Relaxed surfaces of NbTe5 (Cmcm)

Miller indices refer to the conventional cell with roughly a = 3.8 Å, b = 15.0 Å, c = 14.0 Å. A slab's termination, or an adsorbate's site, needn't be the most stable one. Unless it was free, the lattice is the bulk crystal's, which may come from another functional.

A (010) slab (8 Nb and 40 Te atoms), relaxed in r2SCAN+D4:
48
Lattice="7.7637 0 0 0 13.7671 0 0 0 27.1632" pbc="T T F"
Te 3.856 8.983 7.367
Te 7.737 8.983 7.367
Te 3.856 11.668 7.367
Te 7.737 11.668 7.367
Te 1.913 3.442 8.578
Te 5.795 3.442 8.578
Nb 1.914 10.325 9.081
Nb 5.796 10.325 9.081
Te 3.855 0.939 9.274
Te 7.737 0.939 9.274
Te 3.855 5.944 9.274
Te 7.737 5.944 9.274
Te 1.912 7.822 10.529
Te 5.794 7.822 10.529
Te 1.912 12.829 10.529
Te 5.794 12.829 10.529
Nb 3.854 3.442 10.715
Nb 7.736 3.442 10.715
Te 3.856 10.325 11.215
Te 7.738 10.325 11.215
Te 1.912 2.097 12.424
Te 5.794 2.097 12.424
Te 1.912 4.787 12.424
Te 5.794 4.787 12.424
Te 1.934 8.98 14.74
Te 5.816 8.98 14.74
Te 1.934 11.67 14.74
Te 5.816 11.67 14.74
Te 3.872 3.442 15.948
Te 7.754 3.442 15.948
Nb 3.874 10.325 16.449
Nb 7.756 10.325 16.449
Te 1.935 0.938 16.634
Te 5.816 0.938 16.634
Te 1.935 5.945 16.634
Te 5.816 5.945 16.634
Te 3.873 7.823 17.889
Te 7.755 7.823 17.889
Te 3.873 12.828 17.889
Te 7.755 12.828 17.889
Nb 1.932 3.442 18.082
Nb 5.814 3.442 18.082
Te 1.934 10.325 18.585
Te 5.816 10.325 18.585
Te 3.873 2.099 19.796
Te 7.755 2.099 19.796
Te 3.873 4.785 19.796
Te 7.755 4.785 19.796

A (041) slab (12 Nb and 60 Te atoms), relaxed in r2SCAN+D4:
72
Lattice="7.7637 0 0 -1.932 28.498 0 0 0 29.2135" pbc="T T F"
Te 1.934 21.32 7.603
Te 5.816 21.32 7.603
Te 1.935 24.026 7.982
Te 5.817 24.026 7.982
Nb -0.007 22.392 9.417
Nb 3.875 22.392 9.417
Te -0.017 19.638 10.17
Te 3.865 19.638 10.17
Te 1.918 0.774 10.648
Te 5.8 0.774 10.648
Te 1.929 26.594 10.636
Te 5.811 26.594 10.636
Te -0.019 6.376 11.04
Te 3.863 6.376 11.04
Te -0.001 24.397 11.42
Te 3.881 24.397 11.42
Te 1.935 21.837 11.452
Te 5.817 21.837 11.452
Te -0.019 8.985 11.697
Te 3.863 8.985 11.697
Te -0.018 2.969 12.027
Te 3.864 2.969 12.027
Nb 3.86 0.152 12.666
Nb 7.742 0.152 12.666
Nb 1.922 7.26 13.035
Nb 5.804 7.26 13.035
Te 1.925 4.449 13.766
Te 5.807 4.449 13.766
Te -0.014 26.886 13.93
Te 3.868 26.886 13.93
Te 1.933 14.163 14.129
Te 5.815 14.163 14.129
Te -0.009 11.529 14.21
Te 3.873 11.529 14.21
Te -0.005 19.941 14.532
Te 3.877 19.941 14.532
Te 1.919 0.977 14.682
Te 5.801 0.977 14.682
Te 1.923 9.389 15.004
Te 5.805 9.389 15.004
Te -0.019 6.755 15.084
Te 3.863 6.755 15.084
Te -0.004 22.531 15.284
Te 3.878 22.531 15.284
Te -0.01 16.469 15.448
Te 3.871 16.469 15.448
Nb -0.008 13.658 16.178
Nb 3.874 13.658 16.178
Nb 1.936 20.766 16.547
Nb 5.818 20.766 16.547
Te 1.933 17.949 17.186
Te 5.814 17.949 17.186
Te 1.933 11.933 17.517
Te 5.815 11.933 17.517
Te -0.017 25.019 17.793
Te 3.865 25.019 17.793
Te 1.929 27.579 17.762
Te 5.811 27.579 17.762
Te 1.933 14.543 18.173
Te 5.815 14.543 18.173
Te -0.004 20.144 18.566
Te 3.878 20.144 18.566
Te 1.935 22.822 18.578
Te 5.817 22.822 18.578
Te 1.931 1.28 19.044
Te 5.813 1.28 19.044
Nb -0.011 27.024 19.797
Nb 3.871 27.024 19.797
Te 1.929 25.39 21.231
Te 5.811 25.39 21.231
Te 1.93 28.096 21.611
Te 5.812 28.096 21.611

A (041) slab (12 Nb and 60 Te atoms), relaxed in r2SCAN+D4:
72
Lattice="7.7637 0 0 -1.932 28.498 0 0 0 29.2135" pbc="T T F"
Te 1.934 21.472 7.557
Te 5.816 21.472 7.557
Te 1.933 24.177 7.975
Te 5.815 24.177 7.975
Nb -0.007 22.522 9.381
Nb 3.875 22.522 9.381
Te -0.007 19.756 10.083
Te 3.875 19.756 10.083
Te 1.924 0.85 10.68
Te 5.806 0.85 10.68
Te 1.933 26.683 10.664
Te 5.814 26.683 10.664
Te -0.017 6.438 10.968
Te 3.865 6.438 10.968
Te 1.935 21.924 11.407
Te 5.817 21.924 11.407
Te -0.007 24.49 11.416
Te 3.875 24.49 11.416
Te -0.016 9.036 11.634
Te 3.866 9.036 11.634
Te -0.016 3.025 12.041
Te 3.866 3.025 12.041
Nb 3.865 0.221 12.716
Nb 7.747 0.221 12.716
Nb 1.925 7.311 12.965
Nb 5.806 7.311 12.965
Te 1.924 4.507 13.73
Te 5.806 4.507 13.73
Te -0.008 26.958 13.984
Te 3.874 26.958 13.984
Te -0.012 11.514 14.242
Te 3.87 11.514 14.242
Te 1.931 14.116 14.171
Te 5.813 14.116 14.171
Te -0.01 19.871 14.487
Te 3.872 19.871 14.487
Te 1.924 1.047 14.726
Te 5.806 1.047 14.726
Te -0.016 6.802 15.042
Te 3.865 6.802 15.042
Te 1.926 9.404 14.972
Te 5.808 9.404 14.972
Te -0.009 22.458 15.23
Te 3.872 22.458 15.23
Te -0.009 16.411 15.484
Te 3.872 16.411 15.484
Nb -0.01 13.607 16.248
Nb 3.872 13.607 16.248
Nb 1.931 20.698 16.497
Nb 5.813 20.698 16.497
Te 1.93 17.893 17.172
Te 5.812 17.893 17.172
Te 1.93 11.882 17.579
Te 5.812 11.882 17.579
Te -0.011 24.926 17.797
Te 3.871 24.926 17.797
Te 1.929 27.492 17.806
Te 5.811 27.492 17.806
Te 1.931 14.48 18.246
Te 5.813 14.48 18.246
Te -0.01 20.068 18.534
Te 3.872 20.068 18.534
Te 1.932 22.733 18.549
Te 5.813 22.733 18.549
Te 1.921 1.162 19.13
Te 5.803 1.162 19.13
Nb -0.011 26.894 19.833
Nb 3.871 26.894 19.833
Te 1.931 25.239 21.239
Te 5.813 25.239 21.239
Te 1.93 27.944 21.656
Te 5.812 27.944 21.656

A (021) slab (8 Nb and 40 Te atoms), relaxed in r2SCAN+D4 with the first 16 atoms held:
48
Lattice="7.7637 0 0 -1.932 15.6057 0 0 0 27.4109" pbc="T T F"
Nb -0.007 7.758 11.659
Nb 3.875 7.758 11.659
Te -0.006 4.871 11.752
Te 3.876 4.871 11.752
Te -0.003 1.308 11.984
Te 3.879 1.308 11.984
Te 1.935 6.755 13.538
Te 5.817 6.755 13.538
Te 1.938 11.542 13.873
Te 5.82 11.542 13.873
Te -0.006 9.288 14.11
Te 3.876 9.288 14.11
Te -0.003 14.074 14.445
Te 3.878 14.074 14.445
Te -0.015 3.916 15.999
Te 3.867 3.916 15.999
Te 0.007 14.87 7.491
Te 3.889 14.87 7.491
Te -0.001 1.753 7.912
Te 3.881 1.753 7.912
Te 1.949 12.755 7.927
Te 5.831 12.755 7.927
Te 1.934 7.379 9.52
Te 5.816 7.379 9.52
Te 1.939 3.795 9.76
Te 5.821 3.795 9.76
Nb 1.939 0.885 9.88
Nb 5.821 0.885 9.88
Te 1.948 14.485 10.659
Te 5.829 14.485 10.659
Te 1.934 9.759 10.77
Te 5.816 9.759 10.77
Te -0.008 0.376 16.309
Te 3.874 0.376 16.309
Nb 1.938 13.071 16.332
Nb 5.82 13.071 16.332
Te -0.003 11.065 17.192
Te 3.878 11.065 17.192
Te -0.009 6.264 17.498
Te 3.873 6.264 17.498
Nb 1.929 4.234 18.088
Nb 5.81 4.234 18.088
Te 1.929 1.418 18.301
Te 5.811 1.418 18.301
Te -0.003 13.419 18.483
Te 3.879 13.419 18.483
Te -0.017 3.459 20.024
Te 3.865 3.459 20.024
